Relaxed structures: R-3m CuInO2(01-12) on Pbcn MgTe2O5(110)

4 cells of CuInO2(01-12) on 1 of MgTe2O5(110), with [01-1-1] along [001]; the film is strained by −2.5% and −2.9% in the plane and +3.4% along its normal. The learned potential PET-MAD placed the film on the substrate, for up to three pairs of terminations. DFT then relaxed up to 6 Å on each side of the interface, with the rest of the substrate held and the rest of the film rigid, and the same atoms of each slab alone.

The interface (36 Cu, 36 In, 16 Mg, 152 O and 32 Te atoms), relaxed in r2SCAN+rVV10:
272
Lattice="5.9394 0 0 0 12.8125 0 0 0 64" pbc="T T F"
O 4.38 5.747 7.441
O 4.528 12.153 7.443
O 5.033 2.162 7.477
O 3.872 8.57 7.476
Mg 4.424 3.891 8.041
Mg 4.486 10.297 8.042
Te 5.604 0.608 8.279
Te 3.306 7.014 8.282
O 2.667 3.514 8.844
O 0.304 9.923 8.845
O 5.152 4.279 9.863
O 3.75 10.682 9.861
O 4.622 0.672 9.984
O 4.297 7.09 9.981
Te 0.034 5.898 10.329
Te 2.935 12.303 10.329
Te 2.901 3.342 10.661
Te 0.069 9.751 10.662
O 1.518 1.948 10.883
O 1.449 8.354 10.886
O 1.851 4.83 11.169
O 1.12 11.24 11.167
Te 0.036 2.204 12.206
O 5.618 5.855 12.163
Te 2.933 8.611 12.206
O 3.293 12.257 12.162
O 0.307 0.555 13.025
O 2.661 6.961 13.024
Mg 1.485 5.295 13.146
Mg 1.485 11.702 13.146
O 1.09 3.225 13.4
O 1.88 9.631 13.4
O 4.059 1.948 13.565
O 4.85 8.354 13.565
Mg 4.455 6.284 13.819
Mg 4.455 12.69 13.819
O 3.265 4.608 13.977
O 5.644 11.014 13.977
Te 3.004 2.942 14.746
Te 5.905 9.349 14.746
O 0.295 5.761 14.763
O 2.674 12.167 14.763
O 4.85 0.397 15.839
O 4.059 6.804 15.839
O 4.455 3.219 16.097
O 4.455 9.625 16.097
Te 5.905 1.86 16.333
Te 3.004 8.267 16.333
Te 0.035 5.653 16.595
Te 2.935 12.06 16.595
O 1.485 4.295 16.831
O 1.485 10.701 16.831
O 1.88 0.71 17.088
O 1.09 7.117 17.088
O 5.644 1.753 18.164
Te 2.935 4.572 18.181
O 3.265 8.159 18.164
Te 0.035 10.978 18.181
O 2.674 2.906 18.951
O 0.295 9.312 18.951
Mg 1.485 1.23 19.109
Mg 1.485 7.636 19.109
O 1.88 5.566 19.363
O 1.09 11.972 19.363
O 4.85 4.289 19.528
O 4.059 10.695 19.528
Mg 4.455 2.218 19.782
Mg 4.455 8.625 19.782
O 3.265 0.542 19.941
O 5.644 6.949 19.941
O 0.295 1.695 20.727
Te 5.905 5.283 20.71
O 2.674 8.102 20.727
Te 3.004 11.69 20.71
O 4.059 2.738 21.803
O 4.85 9.145 21.803
O 4.455 5.56 22.061
O 4.455 11.966 22.061
Te 3.004 4.202 22.296
Te 5.905 10.608 22.296
Te 0.035 1.588 22.558
Te 2.935 7.994 22.558
O 1.485 0.23 22.794
O 1.485 6.636 22.794
O 1.09 3.051 23.052
O 1.88 9.457 23.052
Te 2.935 0.506 24.145
O 3.265 4.094 24.128
Te 0.035 6.913 24.145
O 5.644 10.5 24.128
O 0.295 5.247 24.914
O 2.674 11.653 24.914
Mg 1.485 3.571 25.072
Mg 1.485 9.977 25.072
O 1.88 1.501 25.326
O 1.09 7.907 25.326
O 4.85 0.224 25.491
O 4.059 6.63 25.491
Mg 4.425 4.536 25.698
O 5.62 2.887 25.8
Mg 4.486 10.961 25.762
O 3.294 9.288 25.906
Te 5.89 1.264 26.657
Te 3.014 7.638 26.695
O 2.539 4.007 26.769
O 0.346 10.4 26.755
O 4.724 4.935 27.694
O 4.104 11.501 27.716
O 4.407 1.587 27.902
O 4.497 7.818 28.046
Te 3.039 0.157 28.157
Te 5.807 6.39 28.269
Te 3.01 3.917 28.562
Te 0.071 10.38 28.599
O 1.606 9.128 28.938
O 1.212 2.718 29.03
O 1.03 11.938 29.023
O 2.257 5.506 29.156
O 3.409 0.151 29.955
O 5.548 6.032 30.035
Te 0.047 2.594 30.538
Te 2.45 9.061 30.776
Mg 1.435 5.766 30.923
Mg 1.85 12.353 30.908
O 1.305 7.7 31.323
O 1.302 10.457 31.334
O 0.772 1.122 31.445
O 0.852 3.967 31.521
O 2.694 5.788 32.7
O 2.716 12.258 32.807
O 2.869 9.049 32.942
O 2.855 2.598 33.043
Cu 4.407 5.795 33.437
In 1.583 7.4 33.55
Cu 4.409 12.264 33.538
In 1.574 1.057 33.572
In 1.621 4.175 33.581
In 1.548 10.659 33.564
Cu 4.482 2.601 33.746
Cu 4.528 9.035 33.662
O 0.201 5.814 34.099
O 0.313 9.017 34.191
O 0.202 12.241 34.153
O 0.269 2.622 34.261
O 2.009 0.983 35.72
O 2.007 4.253 35.722
O 2.02 7.39 35.669
O 2.022 10.637 35.681
In 0.684 5.815 36.297
Cu 3.712 7.407 36.327
In 0.774 9.017 36.338
Cu 3.718 10.624 36.326
In 0.705 12.224 36.319
Cu 3.703 0.996 36.359
In 0.756 2.611 36.356
Cu 3.698 4.232 36.371
O 5.397 1.013 37.001
O 5.396 4.211 36.998
O 5.405 7.432 36.978
O 5.409 10.604 36.981
O 1.247 2.604 38.471
O 1.247 5.807 38.471
O 1.247 9.011 38.471
O 1.247 12.214 38.471
In 5.904 1.007 39.116
Cu 2.934 2.614 39.114
In 5.904 4.21 39.116
Cu 2.934 5.817 39.114
In 5.904 7.413 39.116
Cu 2.934 9.021 39.114
In 5.904 10.617 39.116
Cu 2.934 12.224 39.114
O 4.621 2.614 39.762
O 4.621 5.817 39.762
O 4.621 9.02 39.762
O 4.621 12.223 39.762
O 0.376 1.003 41.276
O 0.376 4.206 41.276
O 0.376 7.409 41.276
O 0.376 10.612 41.276
Cu 2.063 1.013 41.919
In 5.033 2.609 41.921
Cu 2.063 4.216 41.919
In 5.033 5.812 41.921
Cu 2.063 7.419 41.919
In 5.033 9.015 41.921
Cu 2.063 10.622 41.919
In 5.033 12.218 41.921
O 3.749 1.012 42.567
O 3.749 4.215 42.567
O 3.749 7.418 42.567
O 3.749 10.621 42.567
O 5.444 2.604 44.082
O 5.444 5.807 44.082
O 5.444 9.011 44.082
O 5.444 12.214 44.082
In 4.162 1.007 44.726
Cu 1.192 2.614 44.725
In 4.162 4.21 44.726
Cu 1.192 5.817 44.725
In 4.162 7.413 44.726
Cu 1.192 9.021 44.725
In 4.162 10.617 44.726
Cu 1.192 12.224 44.725
O 2.878 2.614 45.372
O 2.878 5.817 45.372
O 2.878 9.02 45.372
O 2.878 12.223 45.372
O 4.573 1.003 46.887
O 4.573 4.206 46.887
O 4.573 7.409 46.887
O 4.573 10.612 46.887
Cu 0.321 1.013 47.53
In 3.291 2.609 47.531
Cu 0.321 4.216 47.53
In 3.291 5.812 47.531
Cu 0.321 7.419 47.53
In 3.291 9.015 47.531
Cu 0.321 10.622 47.53
In 3.291 12.218 47.531
O 2.007 1.012 48.178
O 2.007 4.215 48.178
O 2.007 7.418 48.178
O 2.007 10.621 48.178
O 3.702 2.604 49.692
O 3.702 5.807 49.692
O 3.702 9.011 49.692
O 3.702 12.214 49.692
In 2.42 1.007 50.336
Cu 5.389 2.614 50.335
In 2.42 4.21 50.336
Cu 5.389 5.817 50.335
In 2.42 7.413 50.336
Cu 5.389 9.021 50.335
In 2.42 10.617 50.336
Cu 5.389 12.224 50.335
O 1.136 2.614 50.983
O 1.136 5.817 50.983
O 1.136 9.02 50.983
O 1.136 12.223 50.983
O 2.939 1.009 52.451
O 2.939 4.212 52.451
O 2.939 7.415 52.451
O 2.939 10.618 52.451
Cu 4.645 1.01 53.045
Cu 4.645 4.213 53.045
Cu 4.645 7.416 53.045
Cu 4.645 10.619 53.045
In 1.69 2.611 53.133
In 1.69 5.814 53.133
In 1.69 9.018 53.133
In 1.69 12.221 53.133
O 0.391 1.009 53.703
O 0.391 4.212 53.703
O 0.391 7.415 53.703
O 0.391 10.618 53.703
O 2.095 2.609 55.315
O 2.095 5.812 55.315
O 2.095 9.015 55.315
O 2.095 12.218 55.315
In 0.692 1.01 55.848
In 0.692 4.213 55.848
In 0.692 7.416 55.848
In 0.692 10.619 55.848
Cu 3.844 2.61 55.853
Cu 3.844 5.813 55.853
Cu 3.844 9.016 55.853
Cu 3.844 12.22 55.853
O 5.524 2.611 56.556
O 5.524 5.814 56.556
O 5.524 9.017 56.556
O 5.524 12.22 56.556

The strained slab of R-3m CuInO2(01-12) alone (36 Cu, 36 In and 72 O atoms), relaxed in r2SCAN+rVV10:
144
Lattice="5.9394 0 0 0 12.8125 0 0 0 38.4" pbc="T T F"
O 2.845 2.59 7.374
O 2.845 5.793 7.374
O 2.845 8.996 7.374
O 2.845 12.199 7.374
In 1.737 0.988 8.081
Cu 4.526 2.59 8.068
In 1.737 4.192 8.081
Cu 4.526 5.793 8.068
In 1.737 7.395 8.081
Cu 4.526 8.996 8.068
In 1.737 10.598 8.081
Cu 4.526 12.2 8.068
O 0.333 2.59 8.603
O 0.332 5.793 8.604
O 0.333 8.996 8.604
O 0.333 12.199 8.603
O 2.032 0.988 10.216
O 2.032 4.191 10.216
O 2.033 7.395 10.216
O 2.032 10.598 10.216
In 0.736 2.59 10.796
In 0.737 5.793 10.796
In 0.736 8.996 10.796
In 0.736 12.199 10.796
Cu 3.717 0.989 10.877
Cu 3.717 4.191 10.876
Cu 3.718 7.395 10.876
Cu 3.717 10.597 10.877
O 5.424 0.988 11.467
O 5.424 4.192 11.467
O 5.424 7.395 11.467
O 5.424 10.598 11.467
O 1.278 2.587 12.945
O 1.278 5.79 12.945
O 1.278 8.994 12.945
O 1.278 12.197 12.945
In 5.936 0.99 13.59
Cu 2.966 2.597 13.588
In 5.936 4.194 13.59
Cu 2.966 5.8 13.588
In 5.936 7.397 13.59
Cu 2.966 9.004 13.588
In 5.936 10.6 13.59
Cu 2.966 12.207 13.588
O 4.652 2.597 14.236
O 4.652 5.8 14.236
O 4.652 9.003 14.236
O 4.652 12.206 14.236
O 0.407 0.986 15.75
O 0.407 4.189 15.75
O 0.407 7.392 15.75
O 0.407 10.595 15.75
Cu 2.095 0.996 16.393
In 5.064 2.592 16.395
Cu 2.095 4.199 16.393
In 5.064 5.795 16.395
Cu 2.095 7.402 16.393
In 5.064 8.998 16.395
Cu 2.095 10.605 16.393
In 5.064 12.201 16.395
O 3.781 0.995 17.041
O 3.781 4.198 17.041
O 3.781 7.401 17.041
O 3.781 10.604 17.041
O 5.475 2.587 18.555
O 5.475 5.79 18.555
O 5.475 8.994 18.555
O 5.475 12.197 18.555
In 4.193 0.99 19.2
Cu 1.223 2.597 19.198
In 4.193 4.194 19.2
Cu 1.223 5.8 19.198
In 4.193 7.397 19.2
Cu 1.223 9.004 19.198
In 4.193 10.6 19.2
Cu 1.223 12.207 19.198
O 2.91 2.597 19.846
O 2.91 5.8 19.846
O 2.91 9.003 19.846
O 2.91 12.206 19.846
O 4.604 0.986 21.36
O 4.604 4.189 21.36
O 4.604 7.392 21.36
O 4.604 10.595 21.36
Cu 0.352 0.996 22.003
In 3.322 2.592 22.005
Cu 0.352 4.199 22.003
In 3.322 5.795 22.005
Cu 0.352 7.402 22.003
In 3.322 8.998 22.005
Cu 0.352 10.605 22.003
In 3.322 12.201 22.005
O 2.038 0.995 22.651
O 2.038 4.198 22.651
O 2.038 7.401 22.651
O 2.038 10.604 22.651
O 3.733 2.587 24.165
O 3.733 5.79 24.165
O 3.733 8.994 24.165
O 3.733 12.197 24.165
In 2.451 0.99 24.81
Cu 5.42 2.597 24.808
In 2.451 4.194 24.81
Cu 5.42 5.8 24.808
In 2.451 7.397 24.81
Cu 5.42 9.004 24.808
In 2.451 10.6 24.81
Cu 5.42 12.207 24.808
O 1.167 2.597 25.456
O 1.167 5.8 25.456
O 1.167 9.003 25.456
O 1.167 12.206 25.456
O 2.97 0.992 26.925
O 2.97 4.195 26.925
O 2.97 7.398 26.925
O 2.97 10.601 26.925
Cu 4.676 0.993 27.519
Cu 4.676 4.196 27.519
Cu 4.676 7.399 27.519
Cu 4.676 10.602 27.519
In 1.722 2.594 27.607
In 1.722 5.798 27.607
In 1.722 9.001 27.607
In 1.722 12.204 27.607
O 0.422 0.992 28.177
O 0.422 4.195 28.177
O 0.422 7.398 28.177
O 0.422 10.601 28.177
O 2.126 2.592 29.788
O 2.126 5.795 29.788
O 2.126 8.998 29.788
O 2.126 12.201 29.788
In 0.723 0.993 30.322
Cu 3.875 2.593 30.326
In 0.723 4.196 30.322
Cu 3.875 5.796 30.326
In 0.723 7.399 30.322
Cu 3.875 8.999 30.326
In 0.723 10.602 30.322
Cu 3.875 12.203 30.326
O 5.555 2.594 31.029
O 5.555 5.797 31.029
O 5.555 9 31.029
O 5.555 12.203 31.029
